Relaxed surfaces of MgLu2S4 (Fd-3m)

Miller indices refer to the conventional cell with roughly a = 11.0 Å. A slab's termination, or an adsorbate's site, needn't be the most stable one. Unless it was free, the lattice is the bulk crystal's, which may come from another functional.

A (100) slab (16 Lu, 8 Mg and 32 S atoms), relaxed in r2SCAN with the first 26 atoms held:
56
Lattice="7.7425 0 0 0 15.485 0 0 0 26.1895" pbc="T T F"
Lu 0 0 11.726
S 1.848 1.936 11.664
S 5.895 1.936 11.664
Lu 0 3.871 11.726
Lu 0 7.742 11.726
S 1.848 9.678 11.664
S 5.895 9.678 11.664
Lu 0 11.614 11.726
S 1.848 5.807 11.788
S 5.895 5.807 11.788
S 1.848 13.549 11.788
S 5.895 13.549 11.788
Mg 3.871 1.936 13.095
Mg 3.871 9.678 13.095
S 0 3.959 14.401
S 0 7.654 14.401
S 0 11.702 14.401
S 0 15.397 14.401
S 3.871 3.959 14.526
Lu 1.936 5.807 14.463
Lu 5.807 5.807 14.463
S 3.871 7.654 14.526
S 3.871 11.702 14.526
Lu 1.936 13.549 14.463
Lu 5.807 13.549 14.463
S 3.871 15.397 14.526
S 3.855 3.672 8.84
S 3.859 7.936 8.839
S 3.649 11.652 8.8
S 3.638 15.435 8.801
S 7.738 0.021 9.033
S 0.002 11.589 9.04
Mg 1.513 13.553 8.993
Lu 5.689 1.879 9.123
Lu 1.92 1.98 9.115
S 7.64 3.581 9.059
S 7.644 8.026 9.066
Lu 1.925 9.628 9.117
Lu 5.69 9.73 9.124
Mg 3.885 5.805 10.158
Mg 4.138 13.544 10.235
Mg 7.741 1.956 16.005
Mg 7.74 7.856 16.878
Mg 7.74 11.482 16.887
Lu 3.869 0.053 17.08
Lu 3.868 3.832 17.077
Lu 3.868 7.846 17.053
Lu 3.868 11.513 17.057
S 2.027 13.398 17.141
S 5.703 13.398 17.149
S 2.031 5.967 17.16
S 5.703 5.967 17.163
S 2.098 1.938 17.34
S 5.639 1.938 17.336
S 1.896 9.685 17.413
S 5.84 9.686 17.408

A (311) slab (16 Lu, 8 Mg and 32 S atoms), relaxed in r2SCAN with the first 22 atoms held:
56
Lattice="7.7425 0 0 -3.8712 12.8395 0 0 0 28.4456" pbc="T T F"
Lu 0 3.502 11.803
Lu 3.871 3.502 11.803
Lu 1.936 9.921 11.803
Mg -1.936 7.587 12.216
S 1.936 5.199 12.535
S 5.807 5.146 12.647
S 0.088 11.646 12.685
S 3.783 11.646 12.685
Lu 5.807 0.584 13.454
S -0.088 2.361 14.223
S 3.959 2.361 14.223
S 1.936 8.86 14.26
S -1.936 8.807 14.373
Mg 1.936 6.42 14.692
Lu 5.807 4.085 15.104
Lu 0 10.505 15.104
Lu 3.871 10.505 15.104
Mg 1.936 1.751 15.517
S 1.936 12.203 15.836
S -1.936 12.15 15.949
S -0.088 5.81 15.986
S 3.959 5.81 15.986
S 3.754 1.345 7.387
S -1.93 7.822 7.528
S 1.959 7.771 7.835
Lu 2.253 2.833 8.589
Mg 5.93 5.732 8.617
Lu -0.045 9.269 8.626
Lu 3.95 9.288 8.647
Mg 4.864 0.403 9.222
S 0.191 4.504 9.215
S -1.9 11.044 9.172
S 1.929 10.991 9.297
S 3.856 4.678 9.354
Lu 1.934 6.42 10.065
S 1.975 1.799 10.906
S 0.08 8.121 10.935
S 3.784 8.148 10.949
S 5.8 1.809 11.031
Mg -1.97 12.106 11.353
Lu -1.879 7.531 16.857
S 4.009 9.372 17.502
S 1.895 3.007 17.599
S 5.716 3.018 17.558
S -0.102 9.426 17.553
Mg 5.613 0.585 18.147
Lu 3.806 4.797 18.335
Mg 1.957 8.361 18.263
Lu -1.952 11.223 18.357
Lu -0.044 4.656 18.686
S 5.723 6.333 19.123
S 3.759 12.54 19.237
S 1.941 6.287 19.3
S 3.587 0.014 19.442
Lu 1.496 1.582 19.717
S 0.281 3.384 20.834

A (210) slab (20 Lu, 10 Mg and 40 S atoms), relaxed in r2SCAN with the first 22 atoms held:
70
Lattice="10.9495 0 0 -5.4748 12.2419 0 0 0 27.5933" pbc="T T F"
Mg 6.843 3.06 11.933
Lu 0 1.224 12.545
S 2.675 1.308 12.517
Lu -2.737 7.345 12.545
S -0.062 7.317 12.461
S 8.274 1.141 12.572
S 5.537 7.373 12.628
Mg -1.369 11.63 13.157
S 0.062 3.645 13.685
S 2.8 9.877 13.741
Lu 2.737 3.673 13.769
S -2.8 9.71 13.797
Lu 5.475 9.794 13.769
S 5.413 3.7 13.852
Mg 1.369 7.957 14.381
S 5.413 12.214 14.909
Lu 8.212 0 14.993
S 2.8 6.037 15.021
Lu 5.475 6.121 14.993
S 8.15 6.204 14.965
S 5.537 0.028 15.077
Mg -1.369 4.285 15.605
S 3.032 3.49 7.515
S 7.892 3.906 7.483
Lu 5.347 4.155 8.006
S 2.967 0.039 8.714
Mg 8.919 2.157 8.744
S 5.621 6.49 8.822
S 2.456 12.223 8.821
Lu 8.209 6.036 8.994
S -0.147 6.14 8.964
Lu 5.439 0.235 9.297
Lu 2.609 2.497 9.775
S 2.658 8.688 9.997
S -0.033 2.448 10.128
S 5.332 2.616 10.117
S -2.554 8.493 10.086
Mg -3.553 10.667 10.067
Lu 0.14 8.367 10.183
Mg 4.041 6.804 10.658
Lu 2.771 10.962 11.194
S 2.674 4.782 11.312
Lu 0.043 4.877 11.274
S 8.282 4.948 11.328
S 0.053 10.895 11.267
S 5.43 11.035 11.403
Lu -2.674 8.572 16.139
S 8.166 2.388 16.195
S 5.553 8.499 16.237
S -0.03 8.755 16.223
Lu 5.444 2.439 16.315
S 2.772 2.551 16.26
Mg 1.17 0.723 17.003
Lu 2.578 4.994 17.344
S 5.312 4.91 17.404
S -2.755 10.968 17.396
S 2.634 11.068 17.41
S 0.016 4.998 17.53
Lu -0.055 11.149 17.597
Mg 3.989 9.258 18.247
Lu 8.445 1.158 18.428
Lu 0.107 7.45 18.43
Mg 5.923 6.998 18.508
S -2.585 7.311 18.482
S 5.8 1.26 18.643
S 2.673 7.206 18.708
S -0.107 1.014 18.977
Lu -2.924 9.62 19.544
S -0.349 9.682 19.808
S 5.601 8.89 20.005

A (111) slab (16 Lu, 8 Mg and 32 S atoms), relaxed in r2SCAN:
56
Lattice="7.7425 0 0 0 13.4104 0 0 0 27.8834" pbc="T T F"
Lu 5.807 3.355 7.979
S 0.126 11.116 9.147
S 3.745 11.116 9.147
S 5.807 1.198 9.151
S 3.954 4.393 9.161
S 7.66 4.393 9.161
S 1.936 7.708 9.288
S 5.807 7.758 9.33
S 1.936 1.153 9.354
Mg 5.807 12.106 9.513
Mg 1.936 5.543 10.212
Lu 0.041 8.943 10.567
Lu 3.83 8.943 10.567
Lu 1.936 12.229 10.62
Lu 0.063 2.154 10.804
Lu 3.808 2.154 10.804
Lu 5.807 5.685 10.796
S 5.807 3.34 12.13
S 1.936 3.463 12.186
S 1.936 10.04 12.172
S 0.066 0.041 12.349
S 3.805 0.041 12.349
S 3.922 6.702 12.334
S 7.692 6.702 12.334
S 5.807 9.975 12.277
Mg 5.807 12.246 13.306
Mg 1.936 5.67 13.392
Lu 5.807 7.944 13.868
Lu 1.936 0.996 14.016
Mg 5.807 3.27 14.491
Mg 1.936 10.104 14.577
S 0.051 2.238 15.549
S 3.82 2.238 15.549
S 3.938 8.899 15.535
S 7.676 8.899 15.535
S 1.936 12.375 15.607
S 5.807 5.477 15.698
S 5.807 12.311 15.712
S 1.936 5.6 15.754
Lu 1.936 3.256 17.087
Lu 3.935 6.786 17.08
Lu 7.679 6.786 17.08
Lu 5.807 10.122 17.264
Lu 3.912 13.408 17.316
Lu 7.702 13.408 17.316
Mg 5.807 3.398 17.672
Mg 1.936 10.245 18.371
S 5.807 7.788 18.529
S 1.936 1.183 18.554
S 5.807 1.232 18.595
S 0.083 4.547 18.723
S 3.789 4.547 18.723
S 1.936 7.742 18.733
S 3.997 11.234 18.737
S 7.616 11.234 18.737
Lu 1.936 5.586 19.904
